Relaxed structures from a DFT study of Ni(CH3CH(CH3)NC(CH3)NC(CH3)CH3) adsorbed on Ni-terminated δ-Ni2Si(100) (axes b < a < c)

They can include metastable forms and reference structures, such as a clean host or a free molecule. Learned potentials proposed many of the starting structures, and made any amorphous part.

A slab (C8H16N2Ni73Si36), relaxed in rev-vdW-DF2 with the first 48 atoms held:
135
Lattice="13.1821 0 0 -5.6624 11.904 0 0 0 25" pbc="T T F"
Ni -0.02 1.707 6
Ni 10.021 3.691 6
Ni 6.881 5.675 6
Ni 3.74 7.659 6
Ni 0.599 9.643 6
Ni -2.542 11.627 6
Ni 4.464 1.849 6.646
Ni 1.323 3.833 6.646
Ni -1.818 5.817 6.646
Ni 8.223 7.801 6.646
Ni 5.083 9.785 6.646
Ni 1.942 11.769 6.646
Si 8.826 1.8 6.872
Si 5.686 3.784 6.872
Si 2.545 5.768 6.872
Si -0.596 7.752 6.872
Si -3.737 9.736 6.872
Si 6.305 11.72 6.872
Si 2.235 1.8 7.232
Si -0.905 3.784 7.232
Si 9.136 5.768 7.232
Si 5.995 7.752 7.232
Si 2.854 9.736 7.232
Si -0.286 11.72 7.232
Ni 11.055 1.849 7.459
Ni 7.914 3.833 7.459
Ni 4.773 5.817 7.459
Ni 1.632 7.801 7.459
Ni -1.508 9.785 7.459
Ni -4.649 11.769 7.459
Ni 6.571 1.707 8.104
Ni 3.43 3.691 8.104
Ni 0.289 5.675 8.104
Ni -2.851 7.659 8.104
Ni 7.19 9.643 8.104
Ni 4.049 11.627 8.104
Ni 3.47 0.277 8.508
Ni 0.33 2.261 8.508
Ni 10.371 4.245 8.508
Ni 7.23 6.229 8.508
Ni 4.09 8.213 8.508
Ni 0.949 10.197 8.508
Ni 12.169 0.135 9.154
Ni 9.028 2.119 9.154
Ni 5.887 4.103 9.154
Ni 2.747 6.087 9.154
Ni -0.394 8.071 9.154
Ni -3.535 10.055 9.154
Si 7.81 0.176 9.333
Si 4.662 2.172 9.326
Si 1.52 4.155 9.348
Si -1.612 6.146 9.371
Si 8.425 8.122 9.357
Si 5.289 10.105 9.368
Si 1.189 0.145 9.79
Si 11.239 2.133 9.783
Si 8.093 4.113 9.781
Si 4.948 6.104 9.784
Si 1.814 8.076 9.778
Si -1.339 10.062 9.783
Ni 5.554 0.114 9.901
Ni 2.417 2.089 9.915
Ni -0.723 4.083 9.929
Ni 9.325 6.061 9.929
Ni 6.176 8.041 9.937
Ni 3.048 10.02 9.939
Ni 10.05 0.233 10.532
Ni 3.748 4.208 10.538
Ni 0.624 6.193 10.544
Ni 7.511 10.16 10.538
Ni 6.888 2.205 10.61
Ni -2.529 8.186 10.55
Ni 0.634 9.703 10.946
Ni 0.023 1.768 11.035
Ni 10.063 3.744 11.042
Ni 6.917 5.73 11.037
Ni 3.756 7.709 11.056
Ni -2.507 11.663 11.051
Ni 4.451 1.815 11.56
Ni 1.317 3.822 11.581
Ni -1.822 5.808 11.608
Ni 8.213 7.787 11.588
Ni 5.064 9.762 11.612
Ni 1.913 11.773 11.555
Si 8.804 1.742 12.148
Si 5.642 3.702 12.133
Si 2.225 1.786 12.241
Ni 11.061 1.82 12.209
Ni 7.905 3.817 12.2
Ni 4.765 5.788 12.208
Ni 1.577 7.799 12.214
Ni -1.503 9.731 12.233
Ni -4.676 11.744 12.21
Si -0.323 11.717 12.217
Si -0.902 3.772 12.258
Si 2.501 5.723 12.282
Si 9.13 5.763 12.255
Si 5.989 7.738 12.268
Si -3.768 9.67 12.293
Si 2.846 9.728 12.282
Si 6.25 11.63 12.331
Si -0.652 7.666 12.413
Ni 3.414 3.664 12.892
Ni 0.279 5.628 12.919
Ni -2.891 7.622 12.927
Ni 7.18 9.599 12.912
Ni 4.008 11.621 12.892
Ni 6.569 1.643 13.083
Ni 0.817 10.118 13.346
H 4.309 3.445 14.807
N 6.664 1.064 14.871
H 1.544 7.962 14.89
C 6.17 2.34 14.975
H 6.782 4.424 15.02
H 4.104 1.671 15.073
H 8.137 3.255 15.081
H -0.98 8.544 15.249
N 0.802 10.643 15.187
C 4.716 2.544 15.333
C 7.106 3.446 15.406
C 0.768 11.887 15.643
H 2.773 8.885 15.79
C 1.762 8.456 15.852
C -0.694 8.964 16.226
C 0.725 9.534 16.17
H 4.598 2.764 16.411
H 7.099 3.51 16.514
H -1.429 9.743 16.48
H 1.752 7.686 16.638
H -0.756 8.164 16.98
C 6.251 0.289 17.119
H 0.975 9.923 17.168
H 6.165 1.367 17.282
H -0.305 11.701 17.528
H 1.459 11.843 17.693

A slab (C8H16N2Ni73Si36), relaxed in rev-vdW-DF2 with the first 48 atoms held:
135
Lattice="13.1821 0 0 -5.6624 11.904 0 0 0 25" pbc="T T F"
Ni -0.02 1.707 6
Ni 10.021 3.691 6
Ni 6.881 5.675 6
Ni 3.74 7.659 6
Ni 0.599 9.643 6
Ni -2.542 11.627 6
Ni 4.464 1.849 6.646
Ni 1.323 3.833 6.646
Ni -1.818 5.817 6.646
Ni 8.223 7.801 6.646
Ni 5.083 9.785 6.646
Ni 1.942 11.769 6.646
Si 8.826 1.8 6.872
Si 5.686 3.784 6.872
Si 2.545 5.768 6.872
Si -0.596 7.752 6.872
Si -3.737 9.736 6.872
Si 6.305 11.72 6.872
Si 2.235 1.8 7.232
Si -0.905 3.784 7.232
Si 9.136 5.768 7.232
Si 5.995 7.752 7.232
Si 2.854 9.736 7.232
Si -0.286 11.72 7.232
Ni 11.055 1.849 7.459
Ni 7.914 3.833 7.459
Ni 4.773 5.817 7.459
Ni 1.632 7.801 7.459
Ni -1.508 9.785 7.459
Ni -4.649 11.769 7.459
Ni 6.571 1.707 8.104
Ni 3.43 3.691 8.104
Ni 0.289 5.675 8.104
Ni -2.851 7.659 8.104
Ni 7.19 9.643 8.104
Ni 4.049 11.627 8.104
Ni 3.47 0.277 8.508
Ni 0.33 2.261 8.508
Ni 10.371 4.245 8.508
Ni 7.23 6.229 8.508
Ni 4.09 8.213 8.508
Ni 0.949 10.197 8.508
Ni 12.169 0.135 9.154
Ni 9.028 2.119 9.154
Ni 5.887 4.103 9.154
Ni 2.747 6.087 9.154
Ni -0.394 8.071 9.154
Ni -3.535 10.055 9.154
Si 5.271 10.098 9.225
Si 7.796 0.187 9.328
Si 4.66 2.171 9.357
Si 1.533 4.161 9.384
Si -1.612 6.138 9.35
Si 8.448 8.121 9.352
Si 1.191 0.133 9.79
Si 11.238 2.137 9.778
Si 8.092 4.113 9.777
Si 4.94 6.088 9.799
Ni 6.199 8.047 9.842
Si 1.808 8.074 9.798
Si -1.337 10.061 9.802
Ni 5.555 0.098 9.921
Ni 2.414 2.09 9.933
Ni -0.711 4.077 9.931
Ni 9.319 6.054 9.926
Ni 3.017 10.026 9.908
Ni 6.885 2.219 10.534
Ni -2.529 8.169 10.536
Ni 10.004 0.246 10.563
Ni 3.76 4.2 10.553
Ni 0.628 6.207 10.564
Ni 7.544 10.118 10.612
Ni 0.02 1.739 11.047
Ni 10.058 3.757 11.028
Ni 6.893 5.699 11.046
Ni 3.785 7.727 11.009
Ni -2.515 11.686 11.039
Ni 0.609 9.644 11.086
Ni 5.092 9.83 11.396
Ni 4.459 1.819 11.589
Ni 1.308 3.809 11.62
Ni -1.817 5.811 11.574
Ni 8.213 7.785 11.596
Ni 1.934 11.715 11.561
Si 8.78 1.7 12.131
Si 6.002 7.65 12.068
Si 6.281 11.69 12.071
Ni 11.039 1.855 12.201
Ni 7.904 3.791 12.206
Si 2.846 9.74 12.243
Ni -1.586 9.761 12.232
Ni -4.654 11.718 12.246
Si -0.295 11.681 12.243
Si 2.23 1.771 12.261
Si 5.637 3.718 12.317
Si -0.918 3.79 12.261
Si 9.139 5.742 12.25
Ni 4.695 5.788 12.265
Si -0.596 7.709 12.29
Ni 1.694 7.742 12.289
Si -3.867 9.616 12.398
Si 2.463 5.634 12.46
Ni 6.564 1.651 12.884
Ni 3.416 3.613 12.937
Ni 0.234 5.65 12.94
Ni -2.846 7.603 12.9
Ni 4.11 11.587 12.989
Ni 6.94 9.55 13.057
Ni 4.416 8.49 13.376
H 7.578 0.926 14.655
H 9.837 2.257 14.676
H 6.469 6.856 14.676
N 5.613 9.392 14.664
N 4.348 11.386 14.91
H 8.18 7.209 15.039
C 6.92 8.97 14.975
C 7.143 7.503 15.255
C 5.005 10.392 15.441
H -4.317 9.682 15.536
C 7.846 0.484 15.639
H 7.621 10.952 15.565
C 10.006 1.837 15.679
H 1.752 11.377 15.671
C 9.363 0.457 15.826
H 11.093 1.783 15.845
C 7.814 9.891 15.782
H 6.953 7.313 16.331
H 7.384 1.099 16.425
H 9.571 2.528 16.417
H 9.543 0.137 16.861
H 7.7 9.72 16.869
C 5.033 10.107 16.93
H 5.509 9.14 17.121
H 4.005 10.049 17.317
H 5.568 10.88 17.501

A slab (C8H16N2Ni73Si36), relaxed in rev-vdW-DF2 with the first 48 atoms held:
135
Lattice="13.1821 0 0 -5.6624 11.904 0 0 0 25" pbc="T T F"
Ni -0.02 1.707 6
Ni 10.021 3.691 6
Ni 6.881 5.675 6
Ni 3.74 7.659 6
Ni 0.599 9.643 6
Ni -2.542 11.627 6
Ni 4.464 1.849 6.646
Ni 1.323 3.833 6.646
Ni -1.818 5.817 6.646
Ni 8.223 7.801 6.646
Ni 5.083 9.785 6.646
Ni 1.942 11.769 6.646
Si 8.826 1.8 6.872
Si 5.686 3.784 6.872
Si 2.545 5.768 6.872
Si -0.596 7.752 6.872
Si -3.737 9.736 6.872
Si 6.305 11.72 6.872
Si 2.235 1.8 7.232
Si -0.905 3.784 7.232
Si 9.136 5.768 7.232
Si 5.995 7.752 7.232
Si 2.854 9.736 7.232
Si -0.286 11.72 7.232
Ni 11.055 1.849 7.459
Ni 7.914 3.833 7.459
Ni 4.773 5.817 7.459
Ni 1.632 7.801 7.459
Ni -1.508 9.785 7.459
Ni -4.649 11.769 7.459
Ni 6.571 1.707 8.104
Ni 3.43 3.691 8.104
Ni 0.289 5.675 8.104
Ni -2.851 7.659 8.104
Ni 7.19 9.643 8.104
Ni 4.049 11.627 8.104
Ni 3.47 0.277 8.508
Ni 0.33 2.261 8.508
Ni 10.371 4.245 8.508
Ni 7.23 6.229 8.508
Ni 4.09 8.213 8.508
Ni 0.949 10.197 8.508
Ni 12.169 0.135 9.154
Ni 9.028 2.119 9.154
Ni 5.887 4.103 9.154
Ni 2.747 6.087 9.154
Ni -0.394 8.071 9.154
Ni -3.535 10.055 9.154
Si -1.63 6.131 9.226
Si 1.549 4.154 9.349
Si 8.414 8.126 9.337
Si 7.815 0.193 9.382
Si 4.67 2.171 9.353
Si 5.279 10.105 9.354
Si 1.193 0.144 9.777
Si 11.22 2.123 9.8
Ni -0.702 4.08 9.831
Si 8.088 4.107 9.801
Si 4.941 6.092 9.805
Si 1.806 8.066 9.796
Si -1.328 10.068 9.783
Ni 5.569 0.108 9.925
Ni 2.419 2.084 9.925
Ni 9.296 6.064 9.902
Ni 6.172 8.033 9.926
Ni 3.031 10.028 9.93
Ni 3.754 4.195 10.538
Ni 7.506 10.156 10.528
Ni 10.046 0.237 10.556
Ni 6.904 2.233 10.558
Ni 0.636 6.15 10.607
Ni -2.562 8.178 10.576
Ni -0.014 1.725 11.043
Ni 10.072 3.771 11.004
Ni 3.763 7.726 11.033
Ni -2.505 11.689 11.029
Ni 6.885 5.677 11.085
Ni 0.634 9.671 11.053
Ni -1.82 5.869 11.403
Ni 4.457 1.841 11.576
Ni 1.328 3.812 11.588
Ni 8.204 7.75 11.573
Ni 5.072 9.758 11.582
Ni 1.928 11.746 11.617
Si -0.865 3.697 12.053
Si -0.622 7.707 12.108
Ni 4.676 5.797 12.225
Si 9.114 5.77 12.24
Si -3.795 9.627 12.161
Ni -1.532 9.782 12.206
Ni -4.66 11.723 12.205
Si -0.298 11.722 12.246
Si 2.23 1.772 12.255
Ni 10.968 1.845 12.273
Si 5.673 3.744 12.292
Ni 7.964 3.767 12.273
Ni 1.628 7.743 12.258
Si 5.974 7.716 12.254
Si 2.845 9.704 12.259
Si 6.251 11.67 12.295
Si 8.741 1.664 12.472
Si 2.398 5.641 12.465
Ni 6.51 1.681 12.936
Ni 3.424 3.632 12.911
Ni 7.164 9.599 12.878
Ni 4.034 11.549 12.932
Ni 0.065 5.62 13.04
Ni -2.826 7.602 13.01
Ni 10.732 4.49 13.37
H -2.062 10.247 14.515
H 0.227 3.175 14.567
N -1.258 5.379 14.62
H 8.704 9.302 14.841
N -2.341 7.479 14.902
H 12.148 2.054 15.152
C -1.627 4.14 15.167
C -0.592 3.051 15.288
C -1.572 6.535 15.363
H -0.736 9.616 15.523
C -1.813 9.842 15.513
C -2.653 8.606 15.823
C -4.154 8.891 15.814
H 8.449 7.976 16.005
H 9.948 3.123 16.146
H 9.721 4.889 16.081
C 10.466 4.091 16.213
H -0.157 3.089 16.308
H -2.014 10.63 16.254
H -4.394 9.631 16.592
H -0.114 5.78 16.743
C -0.849 6.591 16.691
H -0.315 7.545 16.802
H -2.407 8.284 16.847
H 10.884 4.161 17.236
H -1.54 6.49 17.543

A slab (C8H16N2Ni73Si36), relaxed in rev-vdW-DF2 with the first 48 atoms held:
135
Lattice="13.1821 0 0 -5.6624 11.904 0 0 0 25" pbc="T T F"
Ni -0.02 1.707 6
Ni 10.021 3.691 6
Ni 6.881 5.675 6
Ni 3.74 7.659 6
Ni 0.599 9.643 6
Ni -2.542 11.627 6
Ni 4.464 1.849 6.646
Ni 1.323 3.833 6.646
Ni -1.818 5.817 6.646
Ni 8.223 7.801 6.646
Ni 5.083 9.785 6.646
Ni 1.942 11.769 6.646
Si 8.826 1.8 6.872
Si 5.686 3.784 6.872
Si 2.545 5.768 6.872
Si -0.596 7.752 6.872
Si -3.737 9.736 6.872
Si 6.305 11.72 6.872
Si 2.235 1.8 7.232
Si -0.905 3.784 7.232
Si 9.136 5.768 7.232
Si 5.995 7.752 7.232
Si 2.854 9.736 7.232
Si -0.286 11.72 7.232
Ni 11.055 1.849 7.459
Ni 7.914 3.833 7.459
Ni 4.773 5.817 7.459
Ni 1.632 7.801 7.459
Ni -1.508 9.785 7.459
Ni -4.649 11.769 7.459
Ni 6.571 1.707 8.104
Ni 3.43 3.691 8.104
Ni 0.289 5.675 8.104
Ni -2.851 7.659 8.104
Ni 7.19 9.643 8.104
Ni 4.049 11.627 8.104
Ni 3.47 0.277 8.508
Ni 0.33 2.261 8.508
Ni 10.371 4.245 8.508
Ni 7.23 6.229 8.508
Ni 4.09 8.213 8.508
Ni 0.949 10.197 8.508
Ni 12.169 0.135 9.154
Ni 9.028 2.119 9.154
Ni 5.887 4.103 9.154
Ni 2.747 6.087 9.154
Ni -0.394 8.071 9.154
Ni -3.535 10.055 9.154
Si 7.81 0.176 9.333
Si 4.662 2.172 9.327
Si 1.52 4.155 9.348
Si -1.612 6.146 9.372
Si 8.425 8.122 9.357
Si 5.29 10.104 9.367
Si 1.189 0.145 9.79
Si 11.239 2.133 9.783
Si 8.093 4.113 9.781
Si 4.949 6.104 9.784
Si 1.814 8.076 9.778
Si -1.339 10.062 9.783
Ni 5.554 0.114 9.902
Ni 2.417 2.089 9.915
Ni -0.723 4.083 9.929
Ni 9.325 6.061 9.929
Ni 6.176 8.041 9.936
Ni 3.049 10.02 9.938
Ni 10.05 0.233 10.532
Ni 3.748 4.208 10.538
Ni 0.624 6.192 10.544
Ni 7.511 10.16 10.538
Ni 6.888 2.205 10.61
Ni -2.53 8.186 10.55
Ni 0.634 9.702 10.946
Ni 0.023 1.768 11.035
Ni 10.063 3.745 11.042
Ni 6.918 5.73 11.037
Ni 3.756 7.709 11.056
Ni -2.507 11.662 11.051
Ni 4.452 1.814 11.562
Ni 1.316 3.821 11.581
Ni -1.821 5.809 11.609
Ni 8.213 7.787 11.588
Ni 5.065 9.762 11.611
Ni 1.913 11.772 11.554
Si 8.804 1.742 12.147
Si 5.642 3.7 12.137
Si 2.225 1.786 12.242
Ni 11.061 1.82 12.209
Ni 7.905 3.816 12.2
Ni 4.766 5.787 12.208
Ni 1.577 7.798 12.214
Ni -1.502 9.731 12.233
Ni -4.676 11.744 12.21
Si -0.322 11.715 12.218
Si -0.902 3.772 12.258
Si 2.501 5.722 12.281
Si 9.13 5.763 12.255
Si 5.989 7.737 12.268
Si -3.768 9.669 12.293
Si 2.848 9.727 12.28
Si 6.25 11.63 12.331
Si -0.651 7.666 12.42
Ni 3.413 3.664 12.891
Ni 0.28 5.628 12.92
Ni -2.891 7.622 12.928
Ni 7.18 9.599 12.911
Ni 4.009 11.62 12.891
Ni 6.569 1.64 13.083
Ni 0.821 10.114 13.344
H 4.305 3.426 14.818
N 6.673 1.058 14.871
H 1.605 7.962 14.884
C 6.173 2.331 14.977
H 6.774 4.418 15.024
H 4.11 1.651 15.077
H 8.135 3.256 15.08
N 0.83 10.635 15.187
C 4.718 2.527 15.339
H -0.92 8.508 15.265
C 7.104 3.441 15.408
C 0.791 11.878 15.644
C 1.827 8.462 15.842
H 2.832 8.904 15.769
C -0.631 8.933 16.239
C 0.778 9.525 16.17
H 4.602 2.741 16.419
H 7.1 3.502 16.516
H -1.376 9.701 16.5
H 1.837 7.693 16.63
H -0.674 8.133 16.994
C 6.284 0.279 17.121
H 1.032 9.917 17.166
H 6.184 1.355 17.285
H -0.261 11.679 17.538
H 1.503 11.846 17.687
